Relaxed structures from a DFT study of these cases:
- a C dangling bond (backed by three Si) with added H near the interface of nitrided SiO2 on the polar faces of 4H-SiC
- a C dangling bond (backed by three Si) near the interface of nitrided SiO2 on the polar faces of 4H-SiC

They can include metastable forms and reference structures, such as a clean host or a free molecule. Learned potentials proposed many of the starting structures, and made any amorphous part.

A periodic cell (C83H3N13O62Si122, charge +2), relaxed in r2SCAN:
283
Lattice="11.0972 0 0 -0.4268 11.089 0 -0.4669 -0.38 26.8402" pbc="T T T"
C 7.99 0.706 0.54
C 2.03 2.062 0.71
C 6.341 6.515 0.745
C 3.284 7.282 0.674
C 0.219 7.943 0.67
C 10.133 2.943 0.791
N 5.01 1.38 0.923
C 1.218 5.057 0.86
N 8.383 8.79 0.888
N 5.411 9.573 0.865
N 2.456 10.256 0.943
N 10.548 10.974 0.897
N 7.097 3.61 0.971
N 4.195 4.284 0.973
N 9.252 5.827 1.008
Si 7.11 10.017 1.239
Si 1.581 0.333 1.348
Si 9.73 1.142 1.294
Si 6.686 1.904 1.339
Si 5.034 7.866 1.269
Si 2 8.568 1.325
Si 10.052 9.298 1.284
Si 3.759 2.588 1.351
Si 0.767 3.33 1.415
Si 8.78 4.135 1.42
Si 5.843 4.775 1.428
Si 2.947 5.509 1.419
Si 8.056 7.082 1.396
Si 4.146 10.766 1.352
Si -0.154 6.245 1.457
C 1.584 0.38 3.247
C 9.69 1.135 3.208
C 6.716 1.858 3.239
C 4.996 7.773 3.189
C 2.001 8.496 3.221
C 10.134 9.238 3.205
C 7.134 10.03 3.18
C 4.149 10.736 3.247
C 3.718 2.592 3.256
C 0.75 3.335 3.289
C 8.836 4.089 3.294
C 5.86 4.829 3.299
C 2.886 5.564 3.292
C -0.115 6.288 3.313
C 7.982 7.058 3.276
Si 8.84 10.493 3.837
Si 6.281 0.145 3.872
Si 3.291 0.874 3.887
Si 0.303 1.609 3.878
Si 8.41 2.356 3.882
Si 5.429 3.091 3.893
Si 2.457 3.829 3.907
Si 10.55 4.561 3.915
Si 7.56 5.329 3.914
Si 4.586 6.064 3.898
Si 1.595 6.787 3.902
Si 9.694 7.54 3.899
Si 6.704 8.303 3.854
Si 3.716 9.014 3.86
Si 0.725 9.747 3.868
C 8.844 10.478 5.748
C 6.283 0.137 5.778
C 3.298 0.873 5.786
C 0.307 1.606 5.774
C 8.419 2.35 5.779
C 5.439 3.093 5.786
C 2.455 3.833 5.794
C 10.555 4.568 5.798
C 7.564 5.323 5.799
C 4.587 6.063 5.79
C 1.594 6.79 5.795
C 9.694 7.536 5.789
C 6.7 8.282 5.766
C 3.718 9.004 5.77
C 0.735 9.734 5.77
Si 1.591 0.37 6.396
Si 9.699 1.107 6.389
Si 6.716 1.857 6.413
Si 3.737 2.599 6.409
Si 0.746 3.333 6.404
Si 8.843 4.081 6.403
Si 5.861 4.821 6.418
Si 2.885 5.56 6.412
Si -0.119 6.3 6.407
Si 7.986 7.046 6.414
Si 5.003 7.78 6.415
Si 2.017 8.51 6.421
Si 10.125 9.254 6.408
Si 7.137 9.995 6.402
Si 4.151 10.727 6.41
C 1.59 0.366 8.28
C 9.695 1.105 8.271
C 6.712 1.865 8.305
C 3.739 2.606 8.291
C 0.742 3.338 8.287
C 8.833 4.091 8.278
C 5.854 4.823 8.309
C 2.884 5.564 8.293
C -0.128 6.311 8.287
C 7.987 7.047 8.309
C 4.998 7.779 8.309
C 2.012 8.513 8.321
C 10.125 9.262 8.304
C 7.133 9.996 8.299
C 4.146 10.729 8.31
Si -0.108 -0.107 8.94
Si 7.995 0.627 8.938
Si 5.007 1.364 8.944
Si 2.044 2.079 8.894
Si 10.102 2.836 8.87
Si 7.141 3.592 8.94
Si 1.175 5.095 8.894
Si 9.277 5.804 8.937
Si 6.282 6.545 8.949
Si 8.421 8.77 8.944
Si 4.155 4.327 8.953
Si 3.298 7.278 8.962
Si 0.301 8.02 8.957
Si 5.43 9.493 8.951
Si 2.44 10.234 8.961
C 10.09 2.839 10.718
C -0.103 -0.093 10.843
C 7.993 0.637 10.834
C 4.998 1.37 10.837
C 2.052 2.07 10.755
C 7.144 3.602 10.833
C 1.171 5.112 10.755
C 9.277 5.805 10.838
C 6.281 6.549 10.843
C 8.42 8.784 10.836
C 5.419 9.488 10.85
C 4.153 4.333 10.86
C 3.286 7.274 10.867
C 0.284 8.021 10.863
C 2.429 10.233 10.869
Si 0.731 3.345 11.164
Si 1.591 0.401 11.522
Si 9.711 1.151 11.452
Si 6.702 1.881 11.457
Si 3.707 2.608 11.48
Si 8.868 4.072 11.454
Si 5.868 4.829 11.495
Si 2.846 5.547 11.507
Si -0.119 6.283 11.506
Si 7.993 7.055 11.452
Si 4.988 7.758 11.51
Si 1.986 8.502 11.503
Si 10.121 9.288 11.492
Si 7.122 10.006 11.471
Si 4.142 10.734 11.479
C 0.746 3.326 12.887
C 9.733 1.173 13.345
C 6.692 1.888 13.32
C 8.006 7.062 13.311
C 3.698 2.616 13.381
C 8.912 4.051 13.367
C 5.914 4.835 13.402
C 2.833 5.506 13.438
C 4.976 7.726 13.425
C 1.975 8.487 13.38
C 10.12 9.316 13.395
C 7.117 10.012 13.352
C 4.145 10.716 13.363
C 1.6 0.418 13.502
C -0.119 6.253 13.453
Si 0.362 1.844 13.921
Si 8.411 2.364 13.949
Si 2.217 3.742 13.914
Si -0.367 4.388 13.928
Si 7.67 5.338 13.946
Si 3.687 8.989 13.95
Si 6.26 0.167 13.972
Si 3.339 0.894 14.031
Si 5.429 3.135 14.017
Si 9.681 7.591 13.981
Si 6.704 8.269 13.994
Si 8.808 10.559 13.967
Si 4.557 5.968 14.08
Si 1.572 6.74 14.11
Si 0.722 9.747 14.096
C 0.74 3.303 15.213
H 6.714 8.262 15.473
O 3.646 0.976 15.648
O 8.398 2.195 15.582
O 7.964 5.458 15.552
O 3.491 8.953 15.567
O 8.559 10.746 15.595
N 6.308 0.418 15.707
O 4.557 5.683 15.71
N 9.507 7.786 15.684
N 5.384 3.112 15.768
N 0.742 9.433 15.832
N 1.645 6.805 15.875
Si 7.931 0.76 16.224
Si 5.064 1.473 16.323
H 0.723 3.277 16.302
Si 2.143 8.448 16.324
Si 8.997 6.326 16.455
O 10.374 5.452 16.694
Si -0.62 8.787 16.722
Si 5.022 4.505 16.762
Si 0.623 6.26 17.198
O 6.14 5.183 17.723
O 0.039 7.691 17.732
O 7.921 0.875 17.797
O 3.921 3.938 17.845
O 8.239 6.777 17.773
O 2.605 8.43 17.843
O 9.76 9.701 17.84
O 4.915 1.528 17.932
Si 6.887 6.358 18.549
O 1.173 5.658 18.614
O 5.969 7.684 18.699
O 0.297 0.651 18.835
Si 4.003 2.601 18.78
O 2.525 1.997 18.988
Si 10.02 10.478 19.235
Si 7.629 0.39 19.308
O 6.036 10.347 19.343
Si 2.482 8.86 19.386
O 2.091 10.427 19.391
Si 1.733 0.744 19.589
O 9.014 -0.235 19.81
Si 5.548 8.84 19.759
O 7.447 5.814 19.953
Si 0.696 6.375 20.038
O 3.96 8.774 20.017
O 10.156 6.219 20.123
O 1.442 7.835 20.105
O 7.42 1.743 20.16
O 4.644 2.83 20.233
O -0.366 9.802 20.564
Si 8.82 5.526 20.766
O 8.942 3.901 20.884
O 1.42 0.861 21.188
O 6.246 8.443 21.155
Si 7.936 2.716 21.362
O 1.212 5.641 21.393
Si 5.144 2.623 21.754
Si 0.216 10.663 21.836
O 6.564 3.385 21.934
O 5.436 1.073 22.153
O 8.592 6.155 22.23
O 7.586 10.441 22.169
O 8.677 1.842 22.513
Si 6.609 9.211 22.513
O 10.532 0.022 22.786
O 4 3.125 22.766
O 1.271 9.892 22.801
Si 8.981 0.328 23.004
Si 1.314 5.778 22.992
O 5.304 9.804 23.256
O 2.372 6.918 23.438
Si 5.278 0.236 23.528
Si 7.741 6.628 23.495
O 7.345 8.179 23.473
O 1.842 4.375 23.567
O 6.409 5.719 23.669
O -0.076 6.138 23.731
O 3.72 0.225 23.881
Si 3.199 3.664 24.045
Si 2.038 10.355 24.157
O 8.635 0.017 24.578
O 4.598 7.322 24.735
O 6.138 0.869 24.775
O 4.209 4.685 24.798
Si 5.309 5.863 24.827
O 8.648 6.546 24.818
Si 3.001 7.531 24.78
O 2.567 9.056 24.947
O 1.506 0.127 25.13
O 2.662 2.537 25.081
Si 10.137 6.053 25.076
O -0.049 2.163 25.203
O 8.266 2.379 25.35
Si 7.601 0.873 25.494
O 9.993 4.478 25.466
Si 1.429 1.653 25.665
Si 9.737 2.915 25.804
O 2.524 6.699 26.12
O -0.271 7.156 26.115
O 6.149 5.862 26.211
H 0.797 4.68 26.61
